Relaxed structures: Imma Ca3GeO(121) on R-3m AgInO2(01-12)

1 cell of Ca3GeO(121) on 3 of AgInO2(01-12), with [1-11] along [01-1-1]; the film is strained by +4.4% and −1.0% in the plane and −0.6% along its normal. The learned potential PET-MAD placed the film on the substrate, for up to three pairs of terminations. DFT then relaxed up to 6 Å on each side of the interface, with the rest of the substrate held and the rest of the film rigid, and the same atoms of each slab alone.

The interface (27 Ag, 42 Ca, 14 Ge, 27 In and 68 O atoms), relaxed in r2SCAN+rVV10:
178
Lattice="0 6.5816 0 -9.8264 0 0 0 0 60.48" pbc="T T F"
O -6.552 2.051 6.878
O -3.276 2.051 6.878
O -0.001 2.051 6.878
In -8.189 3.17 7.517
In -4.914 3.17 7.517
In -1.638 3.17 7.517
Ag -6.55 0.081 7.57
Ag -3.275 0.081 7.57
Ag 0.001 0.081 7.57
O -6.551 4.594 7.979
O -3.276 4.594 7.979
O 0 4.594 7.979
O -8.188 2.88 9.648
O -4.913 2.88 9.648
O -1.638 2.88 9.648
Ag -8.186 0.893 10.235
Ag -4.911 0.893 10.235
Ag -1.635 0.893 10.235
In -6.551 4.196 10.151
In -3.275 4.196 10.151
In 0 4.196 10.151
O -8.188 5.473 10.766
O -4.913 5.473 10.766
O -1.637 5.473 10.766
O -6.551 3.678 12.279
O -3.276 3.678 12.279
O 0 3.678 12.279
Ag -6.551 1.691 12.876
Ag -3.276 1.691 12.876
Ag 0 1.691 12.876
In -8.189 4.982 12.876
In -4.913 4.982 12.876
In -1.638 4.982 12.876
O -6.551 6.286 13.472
O -3.276 6.286 13.472
O 0 6.286 13.472
O -8.189 4.493 14.996
O -4.913 4.493 14.996
O -1.638 4.493 14.996
Ag -8.189 2.506 15.593
Ag -4.913 2.506 15.593
Ag -1.638 2.506 15.593
In -6.551 5.797 15.593
In -3.276 5.797 15.593
In 0 5.797 15.593
O -8.189 0.519 16.189
O -4.913 0.519 16.189
O -1.638 0.519 16.189
O -6.551 5.309 17.714
O -3.276 5.309 17.714
O 0 5.309 17.714
In -8.189 0.031 18.309
In -4.913 0.031 18.309
In -1.638 0.031 18.309
Ag -6.551 3.321 18.309
Ag -3.276 3.321 18.309
Ag 0 3.321 18.309
O -6.551 1.334 18.906
O -3.276 1.334 18.906
O 0 1.334 18.906
O -8.189 6.123 20.43
O -4.913 6.123 20.43
O -1.638 6.123 20.43
In -6.551 0.846 21.027
In -3.276 0.846 21.027
In 0 0.846 21.027
Ag -8.189 4.136 21.027
Ag -4.913 4.136 21.027
Ag -1.638 4.136 21.027
O -8.189 2.15 21.623
O -4.913 2.15 21.623
O -1.638 2.15 21.623
O -6.551 0.357 23.148
O -3.276 0.357 23.148
O 0 0.357 23.148
In -8.189 1.661 23.744
In -4.913 1.661 23.744
In -1.638 1.661 23.744
Ag -6.551 4.952 23.744
Ag -3.276 4.952 23.744
Ag 0 4.952 23.744
O -6.551 2.964 24.34
O -3.276 2.964 24.34
O 0 2.964 24.34
O -8.188 1.132 25.856
O -4.884 1.189 25.881
O -1.667 1.189 25.881
Ag -8.189 5.68 26.341
Ag -4.873 5.747 26.307
Ag -1.678 5.747 26.308
In -9.814 2.42 26.457
In -6.562 2.422 26.455
In -3.275 2.489 26.458
O -4.919 3.781 26.99
O -1.631 3.78 26.989
O -8.189 3.737 27.121
O -6.481 1.999 28.583
O -0.07 1.998 28.589
Ag -3.283 0.005 28.78
O -3.275 2.129 28.932
In -4.962 3.583 29.079
In -1.586 3.584 29.077
In -8.187 3.138 29.2
O -3.274 4.698 29.661
O -9.763 4.257 30.227
O -6.609 4.25 30.233
Ag -6.02 0.961 30.445
Ag -0.506 0.981 30.475
Ca -8.184 5.564 31.21
Ca -3.27 1.631 31.337
Ca -5.79 3.822 32.409
Ca -0.751 3.794 32.394
O -3.262 3.515 32.652
O -8.186 3.913 32.791
Ge -5.716 0.447 32.852
Ge -0.811 0.45 32.885
Ca -3.233 5.449 33.941
Ca -8.177 2.003 33.983
Ca -3.28 2.269 34.477
Ca -8.257 5.258 34.51
Ca -5.726 0.399 35.84
O -3.297 0.461 35.944
O -8.171 0.512 35.958
Ca -0.827 0.576 35.981
Ge -5.706 3.786 35.989
Ge -0.826 3.801 35.968
Ca -7.986 2.279 37.418
Ca -3.28 5.278 37.414
Ca -3.49 1.993 37.711
Ca -8.198 5.575 37.715
Ca -0.83 3.644 39.081
Ge -5.755 0.499 39.209
Ge -0.826 0.476 39.218
O -8.2 3.778 39.216
O -3.289 3.778 39.215
Ca -5.747 3.912 39.353
Ca -8.205 1.978 40.717
Ca -3.084 5.561 40.722
Ca -3.297 2.276 41.019
Ca -8.414 5.276 41.015
Ca -5.755 0.345 42.385
O -8.214 0.479 42.519
O -3.299 0.478 42.52
Ge -5.75 3.758 42.522
Ge -0.853 3.781 42.513
Ca -0.845 0.613 42.656
Ca -8.009 2.262 44.025
Ca -3.303 5.26 44.021
Ca -3.513 1.976 44.319
Ca -8.222 5.558 44.322
Ca -0.853 3.627 45.688
Ge -5.778 0.481 45.816
Ge -0.849 0.459 45.825
O -8.223 3.76 45.823
O -3.313 3.761 45.823
Ca -5.77 3.895 45.96
Ca -8.228 1.961 47.325
Ca -3.108 5.544 47.329
Ca -3.32 2.258 47.626
Ca -8.437 5.258 47.622
Ca -5.782 0.355 49.041
O -8.263 0.443 49.094
O -3.313 0.493 49.095
Ge -5.772 3.749 49.124
Ge -0.877 3.766 49.119
Ca -0.871 0.593 49.217
Ca -8.098 2.272 50.49
Ca -3.302 5.233 50.481
Ca -3.445 1.982 51.062
Ca -8.302 5.532 51.066
Ge -5.832 0.465 52.296
Ge -0.918 0.467 52.326
Ca -0.899 3.7 52.331
O -8.262 3.496 52.388
Ca -5.811 3.828 52.384
O -3.376 4.027 52.393
Ca -8.277 1.565 53.605
Ca -3.356 5.958 53.605

The strained slab of Imma Ca3GeO(121) alone (42 Ca, 14 Ge and 14 O atoms), relaxed in r2SCAN+rVV10:
70
Lattice="0 6.5816 0 -9.8264 0 0 0 0 35.84" pbc="T T F"
Ca -3.274 1.602 6.828
Ca -8.176 5.988 6.829
O -3.255 3.533 8.049
Ca -0.81 3.762 8.044
Ge -5.716 0.501 8.119
Ge -0.801 0.509 8.14
Ca -5.722 3.826 8.1
O -8.184 4.059 8.051
Ca -8.174 2.033 9.373
Ca -3.205 5.561 9.371
Ca -3.269 2.316 9.94
Ca -8.28 5.28 9.937
Ca -5.732 0.411 11.232
O -8.174 0.535 11.334
O -3.294 0.479 11.336
Ge -5.719 3.789 11.321
Ge -0.819 3.81 11.311
Ca -0.82 0.594 11.404
Ca -7.989 2.295 12.819
Ca -3.283 5.294 12.814
Ca -3.492 2.01 13.112
Ca -8.201 5.591 13.116
Ca -0.833 3.661 14.482
Ge -5.757 0.515 14.61
Ge -0.828 0.492 14.618
O -8.203 3.794 14.617
O -3.292 3.794 14.616
Ca -5.749 3.928 14.753
Ca -8.207 1.994 16.118
Ca -3.087 5.577 16.122
Ca -3.299 2.292 16.419
Ca -8.416 5.292 16.416
Ca -5.757 0.361 17.785
O -8.217 0.495 17.92
O -3.301 0.494 17.92
Ge -5.753 3.775 17.922
Ge -0.856 3.797 17.913
Ca -0.848 0.629 18.057
Ca -8.012 2.278 19.426
Ca -3.306 5.277 19.422
Ca -3.515 1.992 19.719
Ca -8.224 5.574 19.723
Ca -0.856 3.643 21.089
Ge -5.78 0.498 21.217
Ge -0.851 0.475 21.226
O -8.226 3.777 21.224
O -3.315 3.777 21.223
Ca -5.772 3.911 21.361
Ca -8.23 1.977 22.725
Ca -3.11 5.56 22.73
Ca -3.322 2.275 23.027
Ca -8.44 5.275 23.023
Ca -5.784 0.371 24.442
O -8.265 0.459 24.495
O -3.315 0.51 24.495
Ge -5.774 3.766 24.525
Ge -0.879 3.783 24.52
Ca -0.873 0.609 24.618
Ca -8.101 2.288 25.891
Ca -3.305 5.25 25.881
Ca -3.447 1.998 26.463
Ca -8.304 5.548 26.467
Ge -5.835 0.481 27.697
Ge -0.92 0.483 27.726
Ca -0.901 3.716 27.731
O -8.264 3.512 27.789
Ca -5.814 3.844 27.785
O -3.378 4.043 27.794
Ca -8.28 1.581 29.006
Ca -3.358 5.975 29.005

The interface (27 Ag, 42 Ca, 14 Ge, 27 In and 68 O atoms), relaxed in r2SCAN+rVV10:
178
Lattice="0 6.5816 0 -9.8264 0 0 0 0 60.48" pbc="T T F"
O -6.552 2.051 6.82
O -3.276 2.051 6.82
O -0.001 2.051 6.82
Ag -6.55 0.081 7.512
Ag -3.275 0.081 7.512
Ag 0.001 0.081 7.512
In -8.189 3.17 7.458
In -4.914 3.17 7.458
In -1.638 3.17 7.458
O -6.551 4.594 7.921
O -3.276 4.594 7.921
O 0 4.594 7.921
O -8.188 2.88 9.59
O -4.913 2.88 9.59
O -1.638 2.88 9.59
In -6.551 4.196 10.093
In -3.275 4.196 10.093
In 0 4.196 10.093
Ag -8.186 0.893 10.177
Ag -4.911 0.893 10.177
Ag -1.635 0.893 10.177
O -8.188 5.473 10.708
O -4.913 5.473 10.708
O -1.637 5.473 10.708
O -6.551 3.678 12.221
O -3.276 3.678 12.221
O 0 3.678 12.221
Ag -6.551 1.691 12.817
Ag -3.276 1.691 12.817
Ag 0 1.691 12.817
In -8.189 4.982 12.817
In -4.913 4.982 12.817
In -1.638 4.982 12.817
O -6.551 6.286 13.413
O -3.276 6.286 13.413
O 0 6.286 13.413
O -8.189 4.493 14.938
O -4.913 4.493 14.938
O -1.638 4.493 14.938
Ag -8.189 2.506 15.534
Ag -4.913 2.506 15.534
Ag -1.638 2.506 15.534
In -6.551 5.797 15.534
In -3.276 5.797 15.534
In 0 5.797 15.534
O -8.189 0.519 16.13
O -4.913 0.519 16.13
O -1.638 0.519 16.13
O -6.551 5.309 17.655
O -3.276 5.309 17.655
O 0 5.309 17.655
In -8.189 0.031 18.251
In -4.913 0.031 18.251
In -1.638 0.031 18.251
Ag -6.551 3.321 18.251
Ag -3.276 3.321 18.251
Ag 0 3.321 18.251
O -6.551 1.334 18.848
O -3.276 1.334 18.848
O 0 1.334 18.848
O -8.189 6.123 20.372
O -4.913 6.123 20.372
O -1.638 6.123 20.372
In -6.551 0.846 20.968
In -3.276 0.846 20.968
In 0 0.846 20.968
Ag -8.189 4.136 20.968
Ag -4.913 4.136 20.968
Ag -1.638 4.136 20.968
O -8.189 2.15 21.565
O -4.913 2.15 21.565
O -1.638 2.15 21.565
O -6.551 0.357 23.089
O -3.276 0.357 23.089
O 0 0.357 23.089
In -8.189 1.661 23.686
In -4.913 1.661 23.686
In -1.638 1.661 23.686
Ag -6.551 4.952 23.686
Ag -3.276 4.952 23.686
Ag 0 4.952 23.686
O -6.551 2.964 24.282
O -3.276 2.964 24.282
O 0 2.964 24.282
O -1.638 1.132 25.799
O -8.162 1.188 25.824
O -4.94 1.188 25.824
Ag -8.149 5.745 26.241
Ag -4.951 5.745 26.241
Ag -1.638 5.68 26.277
In -3.263 2.42 26.4
In -0.013 2.419 26.401
In -6.551 2.488 26.397
O -8.196 3.778 26.925
O -4.907 3.779 26.926
O -1.638 3.737 27.058
O -9.757 2.007 28.54
O -3.345 2.01 28.536
Ag -6.543 0.015 28.692
O -6.551 2.14 28.877
In -8.238 3.598 29.012
In -4.866 3.597 29.013
In -1.639 3.156 29.14
O -6.552 4.713 29.595
O -0.06 4.297 30.149
O -3.222 4.289 30.156
Ag -3.791 1.029 30.436
Ag -9.331 1.051 30.463
Ca -1.642 5.611 31.088
Ca -6.553 1.652 31.257
Ca -9.062 3.869 32.321
Ca -4.057 3.909 32.34
O -6.564 3.576 32.591
O -1.638 4.009 32.727
Ge -4.098 0.527 32.846
Ge -9.018 0.536 32.874
Ca -1.665 2.213 34.101
Ca -6.61 5.441 34.053
Ca -6.556 2.244 34.324
Ca -1.557 5.484 34.318
Ca -4.11 0.466 35.835
O -6.537 0.564 35.936
Ge -8.973 3.891 35.936
O -1.66 0.563 35.957
Ca -9.015 0.661 35.982
Ge -4.079 3.855 35.957
Ca -6.352 2.352 37.41
Ca -1.647 5.35 37.405
Ca -1.856 2.066 37.703
Ca -6.565 5.648 37.707
Ca -9.023 3.717 39.072
Ge -9.018 0.549 39.209
Ge -4.121 0.571 39.2
O -6.567 3.85 39.207
O -1.656 3.851 39.207
Ca -4.113 3.985 39.344
Ca -6.571 2.051 40.709
Ca -1.451 5.634 40.713
Ca -1.663 2.348 41.01
Ca -6.78 5.348 41.006
Ca -4.121 0.418 42.376
O -6.58 0.551 42.511
O -1.665 0.551 42.511
Ge -4.117 3.831 42.513
Ge -9.046 3.853 42.504
Ca -9.038 0.685 42.648
Ca -6.375 2.334 44.017
Ca -1.67 5.333 44.012
Ca -1.879 2.049 44.31
Ca -6.588 5.63 44.314
Ca -9.046 3.7 45.68
Ge -9.041 0.532 45.817
Ge -4.144 0.554 45.808
O -6.59 3.833 45.815
O -1.679 3.834 45.814
Ca -4.136 3.967 45.952
Ca -6.594 2.034 47.316
Ca -1.474 5.617 47.321
Ca -1.686 2.331 47.618
Ca -6.803 5.331 47.614
Ca -4.141 0.411 49.004
O -6.618 0.539 49.084
O -1.684 0.541 49.08
Ge -4.187 3.814 49.145
Ge -9.101 3.852 49.133
Ca -9.056 0.678 49.208
Ca -1.895 2.223 50.647
Ca -6.616 5.425 50.644
Ca -6.466 2.159 50.918
Ca -1.633 5.491 50.914
Ge -9.049 0.531 52.306
Ge -4.136 0.527 52.278
Ca -9.048 3.748 52.385
O -1.707 3.52 52.463
Ca -4.13 3.915 52.489
O -6.584 4.131 52.47
Ca -1.679 1.546 53.655
Ca -6.625 6.103 53.664

The strained slab of Imma Ca3GeO(121) alone (42 Ca, 14 Ge and 14 O atoms), relaxed in r2SCAN+rVV10:
70
Lattice="0 6.5816 0 -9.8264 0 0 0 0 35.84" pbc="T T F"
Ca -6.544 1.609 6.76
Ca -1.661 6.13 6.762
Ca -9.024 3.812 7.942
O -6.585 3.574 7.972
Ca -4.106 3.917 8.039
O -1.645 4.164 7.974
Ge -9.025 0.583 8.14
Ge -4.112 0.578 8.125
Ca -1.671 2.209 9.51
Ca -6.668 5.532 9.497
Ca -6.566 2.278 9.78
Ca -1.491 5.465 9.773
Ca -4.106 0.457 11.228
O -6.547 0.572 11.339
O -1.653 0.575 11.341
Ge -4.067 3.843 11.291
Ge -8.985 3.886 11.28
Ca -9.019 0.682 11.426
Ca -6.351 2.36 12.82
Ca -1.646 5.359 12.815
Ca -1.855 2.074 13.113
Ca -6.564 5.656 13.117
Ca -9.022 3.725 14.483
Ge -9.017 0.557 14.62
Ge -4.12 0.58 14.611
O -6.566 3.858 14.617
O -1.655 3.859 14.617
Ca -4.112 3.993 14.755
Ca -6.57 2.059 16.119
Ca -1.45 5.642 16.123
Ca -1.662 2.357 16.421
Ca -6.779 5.356 16.417
Ca -4.12 0.426 17.786
O -6.58 0.559 17.921
O -1.664 0.559 17.921
Ge -4.116 3.839 17.923
Ge -9.045 3.862 17.914
Ca -9.037 0.693 18.058
Ca -6.375 2.343 19.427
Ca -1.669 5.341 19.423
Ca -1.878 2.057 19.72
Ca -6.587 5.639 19.724
Ca -9.045 3.708 21.09
Ge -9.04 0.54 21.227
Ge -4.143 0.562 21.218
O -6.589 3.841 21.225
O -1.678 3.842 21.224
Ca -4.135 3.976 21.362
Ca -6.593 2.042 22.726
Ca -1.473 5.625 22.731
Ca -1.685 2.339 23.028
Ca -6.802 5.339 23.024
Ca -4.14 0.419 24.414
O -6.617 0.547 24.494
O -1.683 0.549 24.491
Ge -9.1 3.86 24.544
Ca -9.055 0.686 24.619
Ge -4.186 3.822 24.555
Ca -1.894 2.231 26.057
Ca -6.615 5.433 26.054
Ca -6.465 2.167 26.329
Ca -1.632 5.499 26.324
Ge -9.048 0.539 27.716
Ge -4.135 0.535 27.688
Ca -9.047 3.757 27.795
O -1.706 3.529 27.873
Ca -4.129 3.924 27.899
O -6.583 4.139 27.88
Ca -1.678 1.554 29.066
Ca -6.624 6.111 29.074
